Relaxed structures: Al3Sb on amorphous ZrO2

The learned potential PET-MAD made the oxide and the electrode by melting and quenching. DFT then relaxed the atoms toward forces of 0.1 eV/Å.

A periodic stack of oxide and electrode (Al47O84Sb15Zr42), relaxed in r2SCAN:
188
Lattice="10.5 0 0 0 10.5 0 0 0 27.318" pbc="T T T"
Zr 3.708 2.656 0.075
O 6.885 5.44 0.075
Zr 1.365 6.114 0.326
Zr 9.627 9.451 0.724
O 8.264 7.768 0.834
Zr 10.331 2.49 0.888
Zr 7.052 1.241 1.008
O 3.714 0.61 1.069
O 0.754 4.372 1.155
O 0.51 7.903 1.211
O 0.519 0.484 1.301
O 5.521 2.871 1.274
O 5.282 8.228 1.337
O 8.262 2.966 1.486
O 7.923 10.032 1.834
Zr 7.009 4.575 1.905
O 5.087 5.708 1.931
O 2.899 2.813 2.075
O 2.367 6.215 2.233
O 2.846 8.899 2.236
Zr 2.183 0.297 2.446
Zr 7.307 8.168 2.484
Zr 4.098 7.318 2.829
O 7.836 6.129 2.901
O 6.202 1.087 3.023
O 0.191 2.631 2.958
Zr 1.612 4.218 3.147
Zr 1.054 7.733 3.211
Zr 4.665 2.602 3.258
O 9.203 8.223 3.477
O 0.284 5.806 3.577
O 6.229 3.943 3.728
O 0.915 9.772 3.786
O 5.737 7.896 3.943
O 3.269 1.048 4.026
O 8.91 0.786 4.127
O 3.494 4.207 4.139
O 2.805 7.508 4.488
Zr 9.102 6.309 4.594
O 8.823 4.329 4.779
Zr 6.96 0.766 4.909
Zr 9.849 2.546 4.866
O 1.183 3.526 5.108
Zr 9.827 9.705 5.137
O 5.257 2.138 5.292
O 0.246 7.7 5.348
O 7.804 9.331 5.486
Zr 6.754 4.112 5.685
O 7.249 6.316 5.669
O 5.424 10.048 5.798
Zr 3.811 0.692 5.902
O 7.813 2.325 5.875
Zr 6.144 8.012 5.959
O 10.471 0.987 6.137
Zr 3.137 4.09 6.118
Zr 2.15 7.703 6.384
O 5.008 4.619 6.479
O 2.538 9.744 6.633
O 2.014 5.651 6.734
O 4.342 7.567 6.854
O 3.034 2.248 7.014
Al 10.365 0.962 7.923
Sb 8.925 5.05 8.205
Al 0.998 5.552 8.233
Sb 10.133 8.791 8.368
Al 2.263 9.891 8.473
Al 4.353 7.764 8.647
Al 2.505 1.868 8.722
Sb 7.007 8.649 8.84
Al 7.921 0.689 9.183
Sb 5.854 2.325 9.277
Al 10.242 3.031 9.454
Al 1.805 7.592 9.595
Al 4.694 10.443 9.587
Sb 2.353 4.075 10.01
Sb 4.955 5.812 10.508
Al 9.965 0.491 10.84
Al 9.202 5.706 10.862
Sb 7.241 7.443 11.504
Al 1.872 0.611 11.884
Sb 9.044 3.196 11.941
Al 6.526 2.07 11.961
Sb 0.881 7.119 12.053
Sb 4.152 9.763 12.218
Al 7.832 10.097 12.156
Al 3.661 7.097 12.473
Al 2.465 3.022 12.592
Al 4.928 3.827 13.054
Al 10.434 9.531 13.073
Al 0.294 3.8 13.948
Al 5.964 0.273 14.12
Al 1.003 1.197 14.476
Al 2.767 4.65 14.687
Sb 5.053 6.192 14.652
Sb 8.024 8.882 14.771
Sb 8.452 5.109 14.873
Al 3.801 2.024 15.201
Al 6.528 2.696 15.2
Al 3.62 9.609 15.203
Al 0.862 8.832 15.513
Al 0.588 5.972 15.7
Al 9.432 2.583 15.897
Al 2.999 7.09 16.247
Al 7.871 0.538 16.378
Al 1.574 3.134 16.511
Al 5.826 9.061 16.692
Al 1.788 0.476 16.911
Al 4.835 3.004 17.5
Al 8.889 5.381 17.598
Al 9.939 9.796 17.824
Sb 6.444 6.647 18.086
Al 1.211 5.228 18.353
Al 6.184 0.736 18.465
Al 10.082 3.118 18.594
Al 7.195 3.331 18.681
Sb 3.709 10.011 18.676
Al 10.263 7.445 18.828
Al 2.568 7.462 18.888
Al 4.128 5.291 18.967
Al 2.753 2.815 19.14
Al 7.64 8.985 19.155
Al 0.895 0.835 19.392
Al 8.608 1.075 19.554
O 6.793 3.644 20.427
O 10.104 7.618 20.627
O 4.726 5.261 20.715
O 7.214 8.417 20.829
O 3.256 2.559 20.934
O 1.427 0.294 21.012
O 8.601 5.424 21.131
Zr 6.715 6.174 21.07
O 8.269 1.482 21.338
O 5.377 1.055 21.354
Zr 0.194 5.813 21.435
Zr 3.499 0.269 21.647
Zr 5.213 3.15 21.736
O 2.11 5.145 21.738
Zr 3.408 6.72 21.744
Zr 0.807 8.901 21.666
O 0.036 3.562 21.816
Zr 8.473 3.474 21.855
Zr 7.266 10.217 21.866
O 3.04 8.874 22.022
O 5.488 7.136 22.339
O 9.27 9.58 22.253
Zr 1.933 3.211 22.455
O 6.646 4.552 22.686
O 3.86 3.996 23.132
O 2.615 1.286 23.288
O 10.251 6.005 23.345
O 5.763 9.835 23.286
O 5.913 2.306 23.567
O 0.827 8.758 23.766
O 8.75 3.247 23.884
O 3.391 6.83 23.851
Zr 5.628 7.862 24.233
Zr 9.335 9.353 24.235
O 7.847 0.305 24.292
O 7.74 7.974 24.339
O 1.524 3.676 24.428
Zr 6.469 4.061 24.736
O 10.448 0.645 24.807
Zr 5.752 0.772 24.88
Zr 3.272 4.889 24.888
Zr 10.157 4.893 24.983
Zr 2.291 8.081 25.046
O 8.07 5.318 25.094
O 5.263 5.779 25.071
O 4.208 9.097 25.094
Zr 1.909 1.049 25.262
Zr 8.864 1.835 25.336
O 1.574 6.145 25.509
O 4.624 3.504 25.714
O 3.939 1.092 25.869
O 6.953 2.308 25.955
O 9.507 8.731 26.19
O 2.044 9.776 26.215
O 9.894 3.259 26.328
Zr 8.098 7.003 26.27
O 6.088 7.756 26.296
O 9.946 6.045 26.67
O 6.038 0.055 26.938
O 1.764 2.221 26.891
O 3.238 7.532 26.978
O 3.231 4.914 27.109
Zr 4.19 9.518 27.217
O 8.925 0.924 27.278
Zr 4.996 6.289 27.278

A periodic stack of oxide and electrode (Al47O84Sb15Zr42), relaxed in r2SCAN:
188
Lattice="10.5 0 0 0 10.5 0 0 0 27.2447" pbc="T T T"
O 5.959 7.143 -0.001
Zr 4.175 0.037 0.149
Zr 7.352 1.041 0.057
Zr 2.375 3.483 0.276
Zr 7.168 5.626 0.556
O 3.28 1.709 0.711
O 0.732 1.983 0.98
Zr 9.553 3.142 0.994
O 3.526 6.707 1.213
O 0.745 4.529 1.287
Zr 9.423 8.765 1.314
O 5.682 1.002 1.488
Zr 2.169 8.323 1.494
O 7.683 2.541 1.625
O 0.373 7.014 1.72
O 8.716 4.979 1.93
O 3.534 3.92 2.011
O 8.826 0.256 2.083
O 3.55 9.825 2.088
O 0.664 9.555 2.17
O 6.05 5.27 2.272
Zr 4.137 2.029 2.582
O 8.176 7.902 2.552
Zr 0.451 0.984 2.738
Zr 3.971 5.784 2.983
Zr 0.244 5.506 3.101
Zr 7.255 1.002 3.208
O 9.861 2.633 3.171
O 6.098 9.771 3.33
O 2.266 1.608 3.397
O 2.718 7.735 3.439
O 5.784 2.875 3.465
Zr 7.431 4.361 3.494
O 2.054 5.265 3.929
O 5.209 7.266 3.883
Zr 4.272 9.187 4.02
Zr 7.237 8.243 4.268
O 9.422 4.716 4.426
O 10.47 7.139 4.352
O 4.403 1.024 4.611
O 8.119 10.246 4.649
O 7.674 2.516 4.736
O 7.289 6.043 4.824
O 0.292 0.651 4.893
O 4.393 4.689 4.882
O 2.65 9.632 5.227
Zr 1.669 7.696 5.334
Zr 2.401 1.195 5.419
Zr 9.736 2.727 5.366
O 1.236 3.054 5.545
Zr 5.439 2.811 5.551
O 5.611 8.648 5.829
O 8.515 8.065 5.891
Zr 2.487 4.69 6.002
Zr 9.294 6.122 6.011
Zr 5.378 6.303 6.021
O 3.339 6.762 5.951
Zr 9.417 9.962 6.135
O 0.857 5.928 6.39
O 3.532 2.77 6.502
O 6.219 4.374 6.628
O 8.973 4.09 6.715
O 0.529 8.797 6.698
O 9.39 1.373 6.941
Al 5.474 9.29 7.49
Al 7.519 3.896 7.762
Al 6.323 1.425 8.21
Al 3.288 2.495 8.301
Al 0.651 8.631 8.495
Al 3.195 10.357 8.597
Al 9.142 1.778 8.681
Sb 8.092 9.38 8.828
Sb 3.88 5.271 8.86
Sb 8.159 6.209 8.876
Sb 0.763 3.477 9.04
Al 5.699 7.199 9.065
Al 2.905 7.754 9.554
Al 0.399 6.202 9.653
Sb 0.706 0.31 10.13
Al 4.688 1.608 10.341
Al 7.288 0.995 10.748
Al 3.256 9.968 11.305
Sb 5.642 8.501 11.483
Al 1.136 2.94 11.71
Al 3.678 4.456 11.667
Al 0.957 8.333 11.726
Al 8.635 8.821 11.72
Sb 8.673 2.946 12.148
Al 1.112 5.624 12.33
Sb 8.602 6.068 12.334
Al 5.805 2.953 12.426
Al 3.351 7.188 12.58
Al 3.309 1.824 12.702
Al 5.819 5.801 12.804
Al 8.143 0.247 13.433
Al 2.309 9.697 13.793
Al 6.49 8.578 14.289
Al 0.772 3.553 14.533
Al 3.883 3.692 14.609
Al 10.089 6.112 14.732
Sb 0.034 0.631 14.806
Al 2.402 5.884 14.879
Al 8.243 2.676 14.978
Al 6.186 0.808 15.164
Al 3.987 8.069 15.187
Sb 6.411 4.731 15.349
Al 8.874 8.408 15.442
Sb 3.477 1.129 15.598
Al 1.076 8.256 15.749
Al 9.844 4.221 16.701
Al 6.449 7.324 16.712
Al 2.143 4.05 17
Al 10.284 10.431 17.368
Al 3.151 6.899 17.483
Al 4.799 4.027 17.573
Sb 6.233 10.362 17.749
Al 8.429 8.88 18.211
Al 1.394 8.667 18.37
Al 3.298 1.981 18.478
Sb 8.689 5.987 18.494
Sb 0.497 2.256 18.633
Al 0.889 5.873 18.582
Al 3.828 9.718 18.718
Al 6.212 2.344 18.945
Sb 5.272 6.269 19
Al 8.597 3.308 19.263
O 8.323 8.822 19.992
O 1.023 5.29 20.289
O 4.495 9.545 20.401
O 5.928 2.313 20.748
Zr 10.191 8.171 20.794
Zr 6.571 9.382 21.035
O 8.791 3.474 21.085
O 3.74 4.327 21.13
Zr 2.796 6.034 21.073
O 1.757 8.031 21.227
Zr 4.156 2.546 21.768
Zr 0.095 4.272 21.898
O 9.748 6.524 21.933
O 10.145 9.788 21.86
O 7.565 0.338 21.96
Zr 3.167 9.282 22.006
O 6.948 7.737 22.062
O 2.954 0.936 22.151
O 3.947 7.245 22.225
Zr 7.333 2.6 22.285
O 1.754 5.317 22.772
O 5.125 9.44 22.848
O 0.762 2.693 22.921
O 6.499 4.133 23.235
O 5.541 1.776 23.304
Zr 5.562 7.242 23.423
Zr 9.121 10.415 23.436
O 3.467 3.189 23.693
O 9.5 4.496 23.682
O 8.549 1.911 23.758
Zr 9.164 6.524 23.817
O 2.151 9.692 23.777
Zr 2.094 1.374 24.016
O 9.771 8.521 24.222
Zr 5.539 0.132 24.501
O 7.434 9.795 24.517
O 0.209 0.781 24.63
Zr 2.552 4.913 24.596
O 7.362 6.858 24.607
O 4.602 5.641 24.671
O 2.68 7.161 24.797
Zr 9.923 2.865 24.942
Zr 5.479 3.55 24.956
O 0.302 6.403 25.041
Zr 1.168 8.422 25.045
O 5.205 8.285 25.102
O 3.711 0.648 25.389
O 1.434 3.133 25.476
O 6.284 1.812 25.777
Zr 7.222 8.352 26.052
O 3.868 3.773 26.211
O 6.635 4.434 26.416
Zr 4.039 6.958 26.385
O 9.587 4.4 26.524
O 9.003 1.967 26.601
O 2.167 5.526 26.634
O 5.955 10.003 26.652
O 3.15 8.795 26.923
O 0.635 8.313 27.003
Zr 0.151 6.052 27.069
O 8.405 9.695 27.068
O 8.661 7.06 27.152

A periodic stack of oxide and electrode (Al47O84Sb15Zr42), relaxed in r2SCAN:
188
Lattice="10.5 0 0 0 10.5 0 0 0 27.2253" pbc="T T T"
O 2.69 2.188 0.061
O 5.41 5.355 0.081
Zr 7.277 9.484 0.104
Zr 3.667 4.104 0.173
Zr 7.35 2.163 0.309
O 9.226 3.291 0.295
O 1.461 8.2 0.41
O 0.592 0.941 0.842
O 8.439 0.559 0.927
O 9.303 8.738 0.858
O 2.668 5.667 1.029
O 5.855 0.374 1.246
O 7.728 5.956 1.207
O 3.094 10.416 1.364
Zr 5.617 6.824 1.454
O 10.414 5.909 1.622
O 1.007 3.432 1.718
O 4.265 8.236 1.787
O 6.927 8.407 1.939
O 7.173 3.11 2.076
Zr 2.212 1.732 2.195
O 3.707 3.511 2.267
Zr 9.379 3.97 2.289
Zr 8.945 7.275 2.349
Zr 2.126 8.732 2.286
Zr 9.805 0.031 2.399
Zr 2.014 4.928 2.934
Zr 5.125 9.804 2.995
O 0.043 8.536 3.132
O 1.355 0.091 3.172
O 9.637 2.105 3.2
Zr 5.523 2.562 3.187
O 5.542 6.081 3.242
O 2.179 6.931 3.331
O 3.958 1.116 3.385
O 8.411 5.334 3.497
O 6.385 0.826 3.896
O 0.205 4.468 4.026
O 3.45 9.154 4.067
O 8.879 10.187 4.247
O 1.899 2.44 4.264
O 8.518 7.488 4.526
O 6.14 8.869 4.571
O 5.797 3.538 4.788
O 2.896 5.003 4.812
Zr 6.419 6.861 4.79
Zr 2.465 0.315 5.05
Zr 10.463 2.441 5.081
Zr 9.403 5.589 5.264
Zr 2.655 7.184 5.319
Zr 10.238 8.895 5.291
O 0.432 6.893 5.502
Zr 7.304 10.351 5.463
O 0.42 0.57 5.646
O 8.923 3.624 5.857
O 4.701 7.093 5.904
O 1.749 8.974 5.862
O 3.407 1.526 6.247
Zr 3.067 3.496 6.185
O 7.337 5.666 6.235
O 7.313 1.526 6.466
Zr 6.869 3.431 6.507
O 1.063 3.303 6.712
O 8.733 9.144 6.735
O 4.875 3.79 7.154
Al 4.871 7.289 7.709
Al 7.138 6.06 8.092
Sb 5.185 9.995 8.144
Sb 2.518 6.255 8.245
Al 0.558 3.39 8.41
Al 8.706 8.606 8.443
Sb 9.899 5.934 8.592
Al 4.617 4.572 8.74
Sb 9.24 1.413 9.282
Sb 2.83 2.616 9.666
Al 7.226 3.961 9.68
Al 2.989 10.441 9.675
Al 6.315 1.409 9.831
Sb 0.348 9.579 9.848
Al 6.553 8.479 9.964
Sb 5.709 5.804 10.98
Al 10.261 5.642 11.215
Sb 9.172 3.229 11.477
Sb 2.26 6.217 11.955
Al 3.108 3.566 12.179
Al 3.607 10.258 12.183
Al 5.559 1.568 12.461
Al 6.054 9.063 12.46
Sb 8.532 7.023 12.647
Al 10.335 9.213 12.593
Al 5.479 4.165 13.34
Al 3.69 7.962 13.489
Al 7.893 2.658 13.725
Sb 8.118 10.434 13.744
Sb 1.192 2.592 13.87
Al 5.933 6.83 14.176
Al 1.879 10.326 14.191
Al 1.064 7.364 14.368
Al 4.756 10.279 14.721
Al 9.103 5.916 14.988
Al 3.389 3.502 15.305
Al 5.742 2.2 15.5
Al 1.026 4.891 15.642
Al 3.393 6.391 15.688
Al 10.059 1.77 16.053
Al 8.069 3.79 16.118
Al 5.654 4.965 16.085
Al 0.682 9.773 16.43
Al 8.398 9.952 16.444
Al 7.272 7.467 16.468
Al 3.07 0.758 16.661
Al 10.163 7.293 16.961
Al 5.62 9.957 17.331
Al 7.383 1.679 17.686
Al 2.34 3.31 17.792
Al 10.138 3.913 17.98
Sb 4.054 7.618 18.287
Al 1.52 5.868 18.398
Al 0.879 1.202 18.479
Al 4.694 1.898 18.632
Al 4.338 4.744 18.674
Al 1.972 9.343 18.835
Sb 7.95 6.694 18.993
Al 7.09 4.029 19.076
Al 9.839 8.746 19.147
Al 7.43 9.995 19.371
Sb 9.166 1.879 19.888
O 1.5 6.194 20.177
O 4.699 1.524 20.452
O 4.061 4.742 20.533
O 2.479 9.562 20.59
O 6.802 3.922 20.874
Zr 4.497 9.889 20.897
O 10.134 8.293 20.983
O 6.592 9.664 20.968
Zr 3.291 6.564 21.249
Zr 0.557 10.255 21.324
Zr 4.901 3.235 21.589
O 9.509 4.666 21.672
Zr 0.201 6.387 21.737
O 4.618 7.953 21.766
Zr 8.079 8.472 21.772
O 1.319 1.56 22.042
O 6.833 6.591 21.957
Zr 0.119 3.093 22.53
Zr 7.684 4.868 22.518
O 1.833 7.299 22.569
O 1.277 4.763 22.709
O 9.136 10.106 22.7
O 4.126 10.498 22.783
O 3.992 5.665 23.036
O 9.191 7.009 23.046
O 3.645 2.801 23.105
O 1.466 9.834 23.138
O 6.096 3.809 23.233
O 6.552 1.154 23.529
O 8.98 2.707 23.54
Zr 5.501 6.933 23.507
O 6.942 8.653 23.698
Zr 2.488 1.035 23.778
Zr 8.511 0.812 24.241
Zr 2.54 4.548 24.325
O 1.355 2.699 24.447
Zr 2.153 8.331 24.403
O 4.244 8.275 24.373
Zr 5.485 10.024 24.354
O 7.151 5.93 24.462
Zr 5.633 2.675 24.855
Zr 8.73 7.612 24.956
O 4.247 1.111 25.081
O 2.265 6.413 25.222
O 4.176 4.051 25.381
O 0.293 8.05 25.354
O 10.072 1.15 25.628
O 8.733 9.547 25.643
O 2.139 10.148 25.561
O 6.986 0.842 25.876
O 7.202 3.494 25.874
O 9.452 5.988 26.077
O 1.583 4.364 26.332
O 7.201 7.552 26.435
O 5.333 9.502 26.352
Zr 7.485 5.398 26.544
Zr 0.585 2.56 26.743
Zr 0.184 9.791 26.684
Zr 0.934 6.348 26.926
Zr 4.243 0.582 27.125
O 5.234 2.477 27.192

A periodic stack of oxide and electrode (Al47O84Sb15Zr42), relaxed in r2SCAN:
188
Lattice="10.5 0 0 0 10.5 0 0 0 27.0685" pbc="T T T"
O 5.744 4.042 0.14
Zr 10.415 7.606 0.088
O 8.315 3.266 0.246
Zr 7.547 5.448 0.171
Zr 6.908 8.854 0.166
Zr 6.438 1.922 0.304
O 7.76 0.214 0.357
O 2.238 6 0.421
Zr 3.592 10.225 0.495
Zr 4.206 5.386 0.612
O 10.11 1.513 1.06
O 8.129 7.437 1.188
O 2.296 1.095 1.412
O 0.145 3.967 1.421
O 10.127 9.303 1.476
O 3.202 3.972 1.645
O 4.819 1.303 1.657
O 5.422 9.191 1.693
O 0.085 6.785 1.971
O 2.767 9.082 1.968
O 7.652 4.806 2.141
O 5.086 6.371 2.118
Zr 1.472 5.266 2.204
O 7.175 1.967 2.271
Zr 8.916 3.042 2.307
Zr 0.731 0.267 2.527
Zr 3.364 2.324 2.887
Zr 6.19 0.288 3.109
Zr 4.031 8.035 3.128
Zr 9.166 7.954 3.065
O 7.935 9.684 3.246
O 2.709 6.432 3.356
Zr 6.298 5.312 3.548
O 9.801 1.505 3.551
O 4.848 3.814 3.849
O 1.854 1.361 3.945
O 9.679 4.096 3.946
O 2.016 3.949 3.978
O 7.605 6.869 4.108
O 10.479 9.382 4.138
O 4.555 1.202 4.276
O 5.366 9.198 4.354
O 10.137 6.829 4.657
O 2.803 8.833 4.714
O 7.118 1.215 4.834
O 5.002 6.509 4.799
Zr 0.466 2.757 4.877
Zr 8.83 0.125 5.029
O 7.167 4.217 5.038
Zr 3.365 5.215 5.044
Zr 5.762 2.677 5.561
Zr 8.954 5.41 5.594
Zr 1.12 7.939 5.583
Zr 6.515 7.865 5.762
Zr 3.999 10.168 5.78
O 8.073 9.062 5.926
O 10.181 1.227 6.12
O 2.194 6.37 6.064
O 3.916 3.672 6.303
O 10.239 4.012 6.391
O 5.09 1.085 6.817
O 7.387 6.376 6.771
O 5.09 8.811 6.916
Al 0.586 1.391 7.686
Al 2.813 3.162 7.707
Sb 1.933 9.644 8.023
Al 0.196 4.113 8.124
Sb 7.193 3.217 8.24
Sb 10.15 6.977 8.173
Al 5.627 0.954 8.533
Al 7.564 5.926 8.565
Al 4.792 8.841 8.734
Al 1.961 5.783 9.139
Sb 7.907 10.066 9.19
Sb 4.744 6.189 9.256
Al 9.352 2.131 9.545
Al 4.604 3.283 9.543
Al 3.496 0.429 9.947
Al 0.035 4.57 10.773
Al 7.779 8.145 11.142
Sb 1.23 2.084 11.439
Sb 7.972 5.399 11.403
Al 7.271 0.754 11.64
Al 1.557 6.844 11.658
Al 5.331 6.745 11.841
Sb 5.089 2.518 12.039
Sb 3.331 9.092 12.092
Al 8.93 2.774 12.248
Sb 10.06 8.491 12.568
Al 5.971 9.186 12.802
Al 0.047 0.579 13.329
Al 4.792 4.797 13.53
Al 3.038 1.39 13.618
Sb 1.977 5.351 13.953
Al 8.182 1.366 14.502
Sb 8.551 4.196 14.839
Al 5.596 7.154 14.774
Al 9.305 7.461 15.09
Al 2.309 9.673 15.064
Al 7.3 9.276 15.174
Sb 5.393 0.93 15.257
Al 3.431 3.428 15.449
Al 1.305 1.569 15.737
Al 2.928 7.207 15.705
Al 9.831 10.178 15.788
Al 6.02 4.679 16.002
Al 0.554 4.192 16.139
Al 4.846 9.019 16.523
Al 9.117 2.111 16.908
Al 7.102 7.328 16.993
Al 0.58 8.073 17.049
Al 4.909 2.319 17.625
Al 2.659 3.729 17.967
Al 2.906 9.153 18.337
Sb 10.448 5.731 18.432
Al 2.753 6.394 18.386
Sb 7.799 9.694 18.505
Al 7.262 2.904 18.55
Al 0.237 10.268 18.686
Al 0.326 2.744 18.762
Al 7.559 5.585 18.782
Al 2.66 1.244 18.89
Al 5.122 7.528 18.98
Al 5.165 10.461 19.017
Al 4.884 4.736 19.062
O 7.379 2.326 20.331
O 0.207 9.922 20.529
O 0.157 3.042 20.553
O 7.529 5.965 20.648
O 2.707 1.403 20.769
O 5.198 7.647 20.82
O 5.394 0.202 20.857
O 4.856 4.5 21.002
Zr 7.429 0.412 21.169
Zr 7 4.031 21.289
O 10.296 6.701 21.43
Zr 0.591 1.266 21.536
O 2.34 4.962 21.528
O 2.573 8.179 21.483
Zr 0.295 4.799 21.667
Zr 3.742 6.505 21.828
Zr 6.994 7.389 21.848
Zr 0.558 8.452 21.818
Zr 3.607 10.11 21.782
Zr 3.42 3.14 21.893
O 8.159 9.054 21.977
O 9.2 1.202 22.244
O 8.761 4.248 22.492
O 1.763 10.268 22.837
O 1.51 2.614 22.853
O 3.982 1.418 23.092
O 6.301 3.294 23.082
O 5.482 6.512 23.077
O 6.864 0.424 23.241
O 4.389 9.287 23.518
O 8.082 7.099 23.628
O 3.547 4.021 23.729
O 0.522 5.289 23.695
O 10.441 8.788 23.705
Zr 8.143 2.204 23.768
O 3.005 7.071 23.796
Zr 8.411 9.254 24.058
Zr 9 5.419 24.304
Zr 5.218 0.472 24.583
Zr 2.383 2.115 24.736
Zr 2.021 8.984 24.74
O 8.892 0.538 24.893
O 9.377 3.381 24.858
Zr 5.394 3.879 24.857
Zr 4.981 7.498 24.896
Zr 2.11 5.603 25.019
O 6.496 8.98 25.071
O 7.165 4.971 25.193
O 6.674 2.089 25.295
O 3.012 0.23 25.423
O 1.058 7.2 25.501
O 4.26 2.358 25.622
O 4.202 5.559 25.594
O 0.663 1.479 25.734
O 1.7 3.782 25.824
O 3.651 8.419 26.108
O 8.907 8.665 26.11
O 9.433 5.763 26.375
O 0.992 9.408 26.479
O 5.406 0.13 26.602
Zr 10.381 3.136 26.612
Zr 9.794 0.09 26.677
O 6.074 6.935 26.679

A periodic stack of oxide and electrode (Al47O84Sb15Zr42), relaxed in r2SCAN:
188
Lattice="10.5 0 0 0 10.5 0 0 0 27.2085" pbc="T T T"
Zr 4.953 5.699 0.013
Zr 4.78 1.048 0.097
Zr 2.024 8.386 0.184
Zr 2.161 3.093 0.276
Zr 9.538 0.658 0.357
Zr 9.768 6.062 0.632
Zr 7.336 3.302 0.694
O 3.288 4.651 0.828
O 0.672 9.848 0.879
O 3.274 9.724 1.034
O 0.609 1.909 1.096
O 3.55 7.155 1.134
O 0.761 4.469 1.197
O 0.914 7.056 1.218
O 6.192 7.337 1.187
O 5.898 9.972 1.239
O 3.29 1.794 1.442
O 5.936 4.688 1.716
O 8.647 4.704 1.705
O 5.922 2.083 1.806
O 8.547 1.979 1.911
O 8.663 9.931 1.893
O 8.962 7.236 2.1
Zr 1.865 0.459 2.221
Zr 2.273 5.729 2.283
Zr 4.499 8.678 2.42
Zr 7.096 0.515 2.718
Zr 10.212 3.189 2.713
Zr 7.231 6.278 2.691
O 1.277 2.068 3.445
O 3.787 4.976 3.44
Zr 5.363 3.51 3.509
Zr 9.452 8.695 3.488
O 3.214 10.042 3.517
O 0.66 4.934 3.614
O 5.57 7.295 3.62
O 2.852 7.408 3.585
O 0.62 9.966 3.749
O 5.633 9.91 3.79
O 7.033 4.735 4.046
O 6.63 1.891 4.261
O 7.987 7.476 4.347
O 8.125 10.05 4.426
O 9.475 2.45 4.548
O 3.942 2.324 4.564
O 0.373 7.517 4.634
Zr 1.987 8.827 4.922
Zr 4.229 6.423 5.01
Zr 6.531 8.61 5.208
Zr 4.319 0.477 5.336
Zr 0.77 1.631 5.406
O 5.07 4.448 5.499
Zr 0.658 5.542 5.534
O 4.081 8.6 5.56
O 2.295 0.25 5.781
Zr 7.947 1.412 5.798
O 1.479 3.489 5.797
O 2.667 5.75 6.046
O 9.241 5.379 6.141
Zr 7.162 4.908 6.155
O 5.981 6.797 6.162
O 6.235 10.466 6.295
O 9.79 0.58 6.362
Zr 3.46 3.541 6.377
O 7.427 3.075 6.666
O 4.343 1.785 7.029
Al 9.154 6.218 7.825
Sb 0.682 8.117 7.861
Al 6.629 7.132 7.965
Al 6.527 9.764 8.006
Al 10.002 0.09 8.08
Sb 1.447 1.9 8.714
Sb 5.03 4.97 8.706
Al 4.232 1.503 8.825
Sb 0.652 4.677 8.927
Sb 4.115 9.26 9.108
Sb 7.845 1.252 9.171
Al 2.847 6.685 9.256
Sb 7.866 7.404 10.504
Al 0.702 7.877 10.837
Al 6.47 4.188 10.872
Al 0.808 0.228 10.97
Al 8.615 9.947 11.053
Al 5.13 1.87 11.424
Al 5.347 9.359 11.536
Al 9.032 3.997 11.674
Al 1.083 4.903 11.684
Al 2.933 6.783 11.929
Al 5.707 6.726 12.066
Sb 2.423 2.308 12.192
Al 2.502 9.296 12.449
Al 4.284 4.467 12.486
Al 9.596 1.567 12.553
Al 9.55 6.511 12.701
Al 7.011 0.49 12.98
Al 10.1 9.156 13.279
Al 4.381 0.311 13.754
Al 6.091 8.416 14.141
Al 6.381 5.388 14.274
Al 1.503 0.597 14.392
Al 5.944 2.705 14.382
Al 8.774 3.838 14.406
Sb 1.128 5.228 14.671
Al 9.231 1.049 15.145
Al 3.893 4.615 15.221
Sb 1.593 8.506 15.458
Al 6.358 0.332 15.734
Sb 8.392 8.527 15.706
Al 3.747 1.968 15.848
Al 1.039 2.72 15.817
Al 4.28 8.919 15.963
Al 8.5 5.715 16.24
Al 7.684 2.68 16.645
Al 5.487 6.518 16.557
Al 0.865 5.929 17.422
Al 9.855 0.946 17.8
Al 0.582 8.943 17.995
Sb 3.519 5.425 18.21
Sb 0.383 3.274 18.372
Al 8.275 9.355 18.362
Al 5.181 9.688 18.352
Sb 4.363 2.159 18.526
Sb 7.058 5.111 18.523
Al 2.406 0.174 18.698
Al 7.058 1.243 18.84
Al 9.483 6.971 18.95
Al 3.205 7.992 18.936
Al 6.592 7.657 19.392
O 2.239 0.525 20.495
O 7.186 1.528 20.634
O 10.028 6.849 20.668
Zr 2.019 2.566 20.784
O 2.933 7.713 20.752
O 1.995 4.679 21.103
O 6.679 7.408 21.195
O 8.647 4.423 21.271
O 0.12 2.764 21.405
O 5.033 5.168 21.485
O 5.057 10.173 21.504
Zr 3.072 9.536 21.641
Zr 8.605 2.445 21.713
Zr 0.062 5.077 21.714
Zr 6.953 5.43 21.939
Zr 3.363 6.006 21.905
O 3.544 2.398 22.133
Zr 5.492 1.624 22.203
Zr 10.009 8.177 22.302
O 8.401 9.353 22.263
O 1.066 9.508 22.301
O 6.813 3.24 22.591
Zr 6.372 8.921 22.571
O 1.145 6.685 22.867
O 8.862 6.526 23.046
O 4.397 7.895 23.029
O 6.647 0.341 23.383
O 9.054 1.599 23.508
O 0.181 4.36 23.558
O 2.996 4.915 23.639
O 3.223 10.157 23.581
O 1.405 1.874 23.869
O 6.466 5.632 23.876
O 5.014 2.275 24.098
Zr 1.199 10.4 24.211
Zr 3.117 2.934 24.285
O 10.04 9.001 24.278
Zr 8.431 10.262 24.421
O 7.141 8.479 24.519
O 8.379 4.066 24.642
Zr 1.38 5.728 24.669
Zr 6.289 3.701 24.823
Zr 10.027 2.868 24.913
Zr 8.171 6.212 24.948
Zr 3.928 8.598 24.918
O 10.265 0.744 25.582
O 1.488 3.781 25.656
O 4.547 4.413 25.673
O 2.534 7.096 25.701
O 2.176 9.521 25.72
O 10.159 5.859 25.815
O 5.237 7.343 25.994
O 5.05 9.929 25.987
O 3.284 1.916 26.135
O 7.975 10.27 26.424
O 6.233 2.277 26.477
O 6.939 4.944 26.534
O 9.029 2.651 26.738
O 8.309 7.305 26.689
Zr 6.675 8.636 26.82
